Relaxed surfaces of Cu3Nb2O8 (P-1)

Miller indices refer to the conventional cell with roughly a = 5.2 Å, b = 5.5 Å, c = 6.0 Å, alpha = 73.1°, beta = 82.6°, gamma = 66.1°. A slab's termination, or an adsorbate's site, needn't be the most stable one. Unless it was free, the lattice is the bulk crystal's, which may come from another functional.

A (112) slab (12 Cu, 8 Nb and 32 O atoms, net moment 1.7 μB), relaxed in PBEsol:
52
Lattice="5.8168 0 0 0.4287 9.3875 0 0 0 26.6185" pbc="T T F"
O 1.181 3.785 7.245
O 2.794 0.399 8.662
O 5.155 5.406 8.653
O 4.102 3.089 8.772
Nb 0.38 3.72 8.751
O 0.262 1.714 9.034
Cu 3.489 4.817 9.341
Cu 5.261 7.138 9.317
Cu 1.145 0.078 9.443
Nb 4.146 1.28 9.48
O 5.624 8.881 9.723
O 1.775 4.29 10.007
O 3.529 6.634 10.08
O 3.557 1.571 11.226
O 5.305 3.875 11.236
O 2.123 8.803 11.261
O 0.999 6.53 11.5
Nb 2.984 7.025 11.812
Cu 1.859 1.135 12.048
Cu 3.645 3.39 11.957
Nb 0.967 4.611 12.043
Cu 6.172 8.32 12.03
O 3.025 5.191 12.404
O 1.877 2.938 12.598
O 4.477 7.785 12.733
O 0.186 0.69 12.885
O 0.296 5.123 13.739
O 2.239 7.413 13.9
O 4.394 2.88 14.041
O 3.257 0.624 14.227
Nb 5.314 1.2 14.573
Cu 4.452 4.69 14.582
Cu 0.54 6.876 14.596
Cu 2.628 2.418 14.679
Nb 3.731 8.175 14.817
O 5.717 8.671 15.119
O 0.963 1.946 15.391
O 2.74 4.234 15.399
O 4.592 6.399 15.386
O 4.508 1.515 16.626
O 3.203 8.568 16.555
O 1.096 6.297 16.907
Nb 2.149 4.518 17.147
Cu 5.146 5.709 17.187
Cu 2.801 0.987 17.282
Cu 1.454 8.038 17.313
O 0.218 4.083 17.607
Nb 5.908 2.076 17.879
O 2.192 2.704 17.855
O 1.141 0.396 17.957
O 3.498 5.392 17.975
O 5.108 1.999 19.385

A (010) slab (18 Cu, 12 Nb and 48 O atoms, net moment 0.4 μB), relaxed in PBEsol:
78
Lattice="6.0032 0 0 -1.3701 10.2794 0 0 0 29.2261" pbc="T T F"
O 2.95 9.498 8.228
Cu 3.569 7.788 8.39
Cu -1.277 9.808 8.384
O 0.028 1.4 8.521
Cu 4.587 2.565 8.55
O 3.929 4.251 8.584
O 5.021 6.729 8.622
O 1.251 3.83 8.736
O 0.397 9.101 8.707
O 2.078 6.685 8.845
O 2.947 1.61 8.976
Nb 2.585 4.953 9.554
Nb 1.765 10.118 9.664
Nb 0.291 7.27 9.836
Nb 1.126 2.316 9.906
O 0.72 5.661 10.741
O 1.488 0.566 10.763
O 1.66 8.52 10.876
O -0.362 2.884 10.976
O 2.411 3.408 10.969
O -1.003 8.049 11.056
O 4.334 0.381 11.182
O 3.628 5.579 11.219
Cu -0.403 4.651 11.855
Cu -1.005 9.801 11.887
Cu 4.471 1.983 12.184
Cu 3.767 7.181 12.183
Cu 2.56 4.562 12.496
Cu 1.915 9.623 12.493
O 4.601 3.612 13.16
O 3.889 8.782 13.17
O 3.252 1.148 13.386
O 2.569 6.321 13.382
O 0.504 0.678 13.469
O -0.188 5.797 13.467
O 1.471 3.53 13.699
O 0.773 8.66 13.701
Nb 1.829 1.811 14.387
Nb 1.118 6.933 14.387
Nb -0.443 4.209 14.799
Nb -1.094 9.366 14.796
O -0.072 2.489 15.488
O -0.75 7.639 15.482
O 1.579 0.217 15.724
O 0.885 5.344 15.716
O 4.136 4.852 15.819
O 3.455 9.982 15.801
O 2.802 2.4 16.029
O 2.141 7.514 16.014
Cu 4.846 1.448 16.694
Cu 4.111 6.682 16.685
Cu 2.923 4.007 17.02
Cu 2.257 9.117 17.001
Cu 1.796 1.374 17.329
Cu 1.032 6.495 17.295
O 3.776 0.435 17.972
O 3.067 5.625 17.992
O 1.022 8.248 18.129
O 4.99 2.606 18.217
O 1.745 3.137 18.214
O 4.359 7.775 18.313
O 0.683 0.356 18.45
O -0.09 5.457 18.425
Nb 0.26 3.707 19.292
Nb -0.262 9.025 19.357
Nb 4.264 6.181 19.512
Nb 4.816 1.06 19.634
O 4.452 4.402 20.205
O 3.955 9.609 20.346
O 0.146 2.184 20.451
O -0.373 7.195 20.48
O 3.473 1.767 20.602
Cu 2.815 3.454 20.646
O 1.011 9.565 20.569
O 1.365 4.611 20.677
Cu 1.3 6.485 20.805
Cu 2.463 8.503 20.796
O 3.077 6.79 20.953

A (001) slab (12 Cu, 8 Nb and 32 O atoms, net moment 0.5 μB), relaxed in PBEsol:
52
Lattice="5.8168 0 0 -0.452 8.8748 0 0 0 26.2924" pbc="T T F"
O 4.852 6.819 8.303
O 2.238 2.56 8.408
O 0.458 4.376 8.536
O 3.191 8.87 8.6
Cu 2.324 4.441 8.808
Cu 3.158 7.034 9.057
Cu 0.511 2.551 9.174
Nb -0.05 5.899 9.576
Nb 3.153 1.356 9.65
O 1.104 0.847 9.843
O 3.72 5.183 9.795
O 1.469 7.027 9.946
O 4.641 2.52 10.024
O 5.029 7.372 11.114
O 2.393 2.953 11.246
O 3.112 0.256 11.319
O -0.029 4.7 11.27
Nb 0.677 8.561 11.402
Nb 3.882 4.089 11.523
Cu 3.34 7.429 12.025
Cu 0.683 2.997 12.065
O 0.45 1.045 12.5
O 3.164 5.51 12.498
O 1.569 7.494 12.863
O 4.752 3.051 12.953
Cu 1.5 5.7 13.416
Cu 4.646 1.227 13.463
O 4.039 8.301 14.025
O 1.427 3.916 14.068
O 2.981 1.418 14.412
O -0.144 5.867 14.393
Cu 2.256 8.344 14.822
Cu 5.448 3.941 14.901
Nb 2.291 2.81 15.41
Nb 4.966 7.239 15.438
O 2.968 6.654 15.619
O 0.372 2.268 15.677
O 0.572 8.447 15.737
O 3.756 3.948 15.772
O 4.087 8.815 16.916
O 5.022 6.129 17.05
O 2.413 1.694 17.182
O 1.652 4.288 17.25
Nb 0.195 1.065 17.301
Nb 3.041 5.702 17.338
Cu 2.376 8.817 17.782
Cu -0.141 4.403 17.891
Cu 3.301 3.035 18.134
O 5.204 2.442 18.272
O 2.478 7.057 18.359
O 1.151 0.111 18.549
O 4 4.637 18.724

A (01-1) slab (24 Cu, 16 Nb and 64 O atoms), relaxed in PBEsol:
104
Lattice="8.951 0 0 2.5675 10.0475 0 0 0 27.1284" pbc="T T F"
O 5.612 4.861 7.261
O 6.896 9.885 7.261
O 9.706 3.094 7.613
O 10.989 8.118 7.613
O 6.09 2.394 8.118
O 2.833 4.796 8.126
O 7.373 7.418 8.118
O 4.117 9.819 8.126
Cu 7.963 2.768 8.199
Cu 9.247 7.792 8.199
Nb 4.41 3.821 8.258
Nb 5.694 8.845 8.258
Cu 1.665 1.704 8.422
O 3.559 2.089 8.418
Cu 2.949 6.728 8.422
O 4.843 7.113 8.418
Cu 9.915 4.664 8.534
Cu 11.198 9.688 8.534
O 8.002 4.706 8.593
O 9.286 9.729 8.593
Nb 5.266 0.814 8.731
Nb 6.55 5.837 8.731
O 8.793 1.353 9.318
O 10.077 6.377 9.318
O 5.118 4.502 9.816
O 6.402 9.525 9.816
O 1.363 3.155 10.518
O 2.647 8.179 10.519
O 5.368 1.281 10.637
O 6.652 6.305 10.637
Cu 3.546 0.893 11.229
Cu 4.829 5.917 11.228
Nb 8.924 1.922 11.294
Nb 10.208 6.945 11.294
O 1.694 0.507 11.437
O 7.473 3.099 11.359
O 2.978 5.531 11.437
O 8.756 8.122 11.359
Cu 5.581 2.862 11.696
Cu 6.864 7.886 11.696
O 8.168 0.299 11.964
O 3.684 2.703 11.991
O 9.452 5.323 11.964
O 4.967 7.727 11.991
Nb 2.238 3.893 12.066
Nb 3.522 8.917 12.066
Cu 7.623 4.896 12.25
Cu 8.907 9.92 12.25
O 5.776 4.475 12.681
O 7.06 9.498 12.682
O 0.768 2.658 12.937
O 2.052 7.682 12.937
O 6.011 1.125 13.757
O 7.294 6.149 13.757
O 2.299 4.308 14.026
O 3.583 9.331 14.026
Cu 9.401 3.902 14.446
Cu 10.685 8.925 14.447
Nb 5.818 4.915 14.628
Nb 7.102 9.939 14.628
O 3.078 1.068 14.707
O 7.571 3.482 14.749
O 4.362 6.092 14.707
O 8.854 8.506 14.749
Cu 1.176 0.891 15.015
Cu 2.46 5.915 15.015
O 8.243 0.668 15.35
O 5.091 3.277 15.27
O 9.527 5.691 15.349
O 6.375 8.301 15.27
Nb 6.804 1.858 15.39
Nb 8.087 6.882 15.39
Cu 3.238 2.882 15.459
Cu 4.521 7.906 15.459
O 1.408 2.477 16.07
O 2.692 7.501 16.071
O 5.403 0.646 16.176
O 6.687 5.67 16.176
O 2.942 4.276 16.893
O 4.225 9.3 16.893
O 6.938 2.403 17.394
O 8.221 7.427 17.394
Nb 1.506 2.927 17.972
Nb 2.79 7.951 17.973
O 8.984 4.047 18.142
O 10.268 9.07 18.142
Cu 5.1 2.025 18.197
Cu 7.098 4.08 18.215
Cu 6.384 7.049 18.197
Cu 8.381 9.104 18.215
O 3.205 1.658 18.273
O 4.489 6.682 18.273
Cu 7.753 0.969 18.498
Nb 3.654 4.943 18.45
Cu 9.037 5.993 18.498
Nb 4.938 9.967 18.45
O 0.676 1.35 18.582
O 5.236 3.97 18.592
O 1.96 6.373 18.582
O 6.52 8.994 18.592
O 6.002 0.65 19.076
O 7.286 5.674 19.076
O 2.445 3.907 19.442
O 3.729 8.931 19.442
